Relaxed surfaces of AuInS2 (R-3m)

Miller indices refer to the conventional cell with roughly a = 3.9 Å, c = 22.0 Å. A slab's termination, or an adsorbate's site, needn't be the most stable one. Unless it was free, the lattice is the bulk crystal's, which may come from another functional.

A (01-12) slab (3 Au, 3 In and 6 S atoms), relaxed in RPBE:
12
Lattice="4.0247 0 0 0 7.7049 0 0 0 22.3815" pbc="T T F"
S 0 3.397 7.049
Au 0 5.599 7.852
In 2.012 2.038 8.033
S 0 0.157 8.486
S 2.012 2.342 10.601
In 0 0.699 11.191
Au 2.012 4.551 11.191
S 2.012 6.761 11.78
S 0 1.241 13.896
In 2.012 7.064 14.349
Au 0 3.503 14.529
S 0 5.706 15.332

A (01-12) slab with H added as an adsorbate (6 Au, 1 H, 6 In and 12 S atoms), relaxed in RPBE with the first 14 atoms held:
25
Lattice="-8.0494 0 0 -4.0247 -7.7049 0 0 0 22.3815" pbc="T T F"
S -8.049 -4.308 5.799
S -4.025 -4.308 5.799
Au -8.049 -2.106 6.602
Au -4.025 -2.106 6.602
In -10.062 -5.667 6.783
In -6.037 -5.667 6.783
S -8.049 -7.548 7.236
S -4.025 -7.548 7.236
S -10.062 -5.363 9.351
S -6.037 -5.363 9.351
In -8.049 -7.006 9.941
In -4.025 -7.006 9.941
Au -6.037 -3.154 9.941
Au -2.012 -3.154 9.941
S -6.026 -0.956 10.598
S -2.016 -0.953 10.639
S -3.977 -6.407 12.642
S -8.116 -6.46 12.772
In -6.14 -0.491 13.132
In -1.874 -0.448 13.276
Au -8.015 -4.215 13.441
Au -4.065 -4.285 13.487
S -4.093 -2.085 14.142
S -7.925 -2.006 14.218
H -4.222 -2.08 15.493

A (01-12) slab with H added as an adsorbate (6 Au, 1 H, 6 In and 12 S atoms), relaxed in RPBE with the first 14 atoms held:
25
Lattice="-8.0494 0 0 -4.0247 -7.7049 0 0 0 22.3815" pbc="T T F"
S -8.049 -4.308 5.799
S -4.025 -4.308 5.799
Au -8.049 -2.106 6.602
Au -4.025 -2.106 6.602
In -10.062 -5.667 6.783
In -6.037 -5.667 6.783
S -8.049 -7.548 7.236
S -4.025 -7.548 7.236
S -10.062 -5.363 9.351
S -6.037 -5.363 9.351
In -8.049 -7.006 9.941
In -4.025 -7.006 9.941
Au -6.037 -3.154 9.941
Au -2.012 -3.154 9.941
S -6.038 -0.949 10.565
S -2.012 -0.947 10.572
S -8.061 -6.458 12.689
S -4.02 -6.457 12.69
In -6.04 -0.626 13.147
In -2.016 -0.598 13.154
Au -8.293 -4.209 13.375
Au -3.788 -4.208 13.376
H -10.066 -4.217 13.464
S -8.074 -1.986 14.132
S -4.006 -1.985 14.135

A (01-12) slab with H added as an adsorbate (6 Au, 1 H, 6 In and 12 S atoms), relaxed in RPBE with the first 14 atoms held:
25
Lattice="-8.0494 0 0 -4.0247 -7.7049 0 0 0 22.3815" pbc="T T F"
S -8.049 -4.308 5.799
S -4.025 -4.308 5.799
Au -8.049 -2.106 6.602
Au -4.025 -2.106 6.602
In -10.062 -5.667 6.783
In -6.037 -5.667 6.783
S -8.049 -7.548 7.236
S -4.025 -7.548 7.236
S -10.062 -5.363 9.351
S -6.037 -5.363 9.351
In -8.049 -7.006 9.941
In -4.025 -7.006 9.941
Au -6.037 -3.154 9.941
Au -2.012 -3.154 9.941
S -2.026 -0.951 10.634
S -6.061 -0.98 10.722
H -5.52 -5.785 12.222
S -8.081 -6.431 12.591
S -4.281 -6.193 12.616
In -6.127 -2.039 13.081
In -2.263 -0.59 13.241
Au -8.16 -4.228 13.339
Au -3.902 -4.103 13.585
S -8.332 -2.039 14.244
S -4.041 -1.981 14.515

A (01-12) slab with O2H added as an adsorbate (6 Au, 1 H, 6 In, 2 O and 12 S atoms, net moment 0.7 μB), relaxed in RPBE with the first 14 atoms held:
27
Lattice="-8.0494 0 0 -4.0247 -7.7049 0 0 0 22.3815" pbc="T T F"
S -8.049 -4.308 5.799
S -4.025 -4.308 5.799
Au -8.049 -2.106 6.602
Au -4.025 -2.106 6.602
In -10.062 -5.667 6.783
In -6.037 -5.667 6.783
S -8.049 -7.548 7.236
S -4.025 -7.548 7.236
S -10.062 -5.363 9.351
S -6.037 -5.363 9.351
In -8.049 -7.006 9.941
In -4.025 -7.006 9.941
Au -6.037 -3.154 9.941
Au -2.012 -3.154 9.941
S -6.037 -0.944 10.502
S -2.015 -0.944 10.606
S -3.981 -6.456 12.592
S -8.103 -6.444 12.608
In -6.044 -0.667 13.063
Au -8.081 -4.198 13.224
Au -4.006 -4.203 13.212
In -2.006 -0.54 13.275
S -4.061 -2.028 14.042
S -8.024 -2.025 14.06
O -6.364 -7.206 15.289
O -5.183 -6.728 15.869
H -5.534 -6.135 16.567

A (01-12) slab with O2H added as an adsorbate (6 Au, 1 H, 6 In, 2 O and 12 S atoms, net moment 1 μB), relaxed in RPBE with the first 14 atoms held:
27
Lattice="-8.0494 0 0 -4.0247 -7.7049 0 0 0 22.3815" pbc="T T F"
S -8.049 -4.308 5.799
S -4.025 -4.308 5.799
Au -8.049 -2.106 6.602
Au -4.025 -2.106 6.602
In -10.062 -5.667 6.783
In -6.037 -5.667 6.783
S -8.049 -7.548 7.236
S -4.025 -7.548 7.236
S -10.062 -5.363 9.351
S -6.037 -5.363 9.351
In -8.049 -7.006 9.941
In -4.025 -7.006 9.941
Au -6.037 -3.154 9.941
Au -2.012 -3.154 9.941
S -6.036 -0.945 10.545
S -2.013 -0.945 10.53
S -8.041 -6.457 12.64
S -4.029 -6.463 12.633
In -6.036 -0.617 13.126
In -2.01 -0.645 13.097
Au -8.043 -4.194 13.274
Au -4.03 -4.197 13.257
S -8.05 -1.997 14.09
S -4.022 -2 14.075
H -9.454 -5.525 15.778
O -9.814 -6.442 15.871
O -10.534 -6.44 17.006

A (01-12) slab with O2H added as an adsorbate (6 Au, 1 H, 6 In, 2 O and 12 S atoms, net moment 1 μB), relaxed in RPBE with the first 14 atoms held:
27
Lattice="-8.0494 0 0 -4.0247 -7.7049 0 0 0 22.3815" pbc="T T F"
S -8.049 -4.308 5.799
S -4.025 -4.308 5.799
Au -8.049 -2.106 6.602
Au -4.025 -2.106 6.602
In -10.062 -5.667 6.783
In -6.037 -5.667 6.783
S -8.049 -7.548 7.236
S -4.025 -7.548 7.236
S -10.062 -5.363 9.351
S -6.037 -5.363 9.351
In -8.049 -7.006 9.941
In -4.025 -7.006 9.941
Au -6.037 -3.154 9.941
Au -2.012 -3.154 9.941
S -2.011 -0.944 10.513
S -6.035 -0.943 10.575
S -8.031 -6.462 12.637
S -4.046 -6.467 12.618
In -2.031 -0.617 13.068
Au -4.021 -4.208 13.241
In -6.007 -0.548 13.197
Au -8.031 -4.229 13.304
S -8.064 -2.007 14.023
S -3.987 -2.017 14.045
O -10.105 -7.448 15.531
H -7.353 -1.113 15.792
O -6.878 -0.421 16.375

A (01-12) slab with O2H added as an adsorbate (6 Au, 1 H, 6 In, 2 O and 12 S atoms), relaxed in RPBE with the first 14 atoms held:
27
Lattice="-8.0494 0 0 -4.0247 -7.7049 0 0 0 22.3815" pbc="T T F"
S -8.049 -4.308 5.799
S -4.025 -4.308 5.799
Au -8.049 -2.106 6.602
Au -4.025 -2.106 6.602
In -10.062 -5.667 6.783
In -6.037 -5.667 6.783
S -8.049 -7.548 7.236
S -4.025 -7.548 7.236
S -10.062 -5.363 9.351
S -6.037 -5.363 9.351
In -8.049 -7.006 9.941
In -4.025 -7.006 9.941
Au -6.037 -3.154 9.941
Au -2.012 -3.154 9.941
S -6.084 -1.013 10.747
S -1.969 -0.979 10.781
S -3.583 -6.175 12.663
S -9.462 -6.258 12.89
In -6.067 -1.169 13.303
In -2.063 -1.027 13.358
Au -3.936 -4.073 13.547
O -6.509 -6.682 13.571
Au -8.784 -4.193 13.759
S -8.132 -2.072 14.534
S -4.086 -2.022 14.599
O -6.416 -6.429 15.029
H -5.625 -5.851 15.049
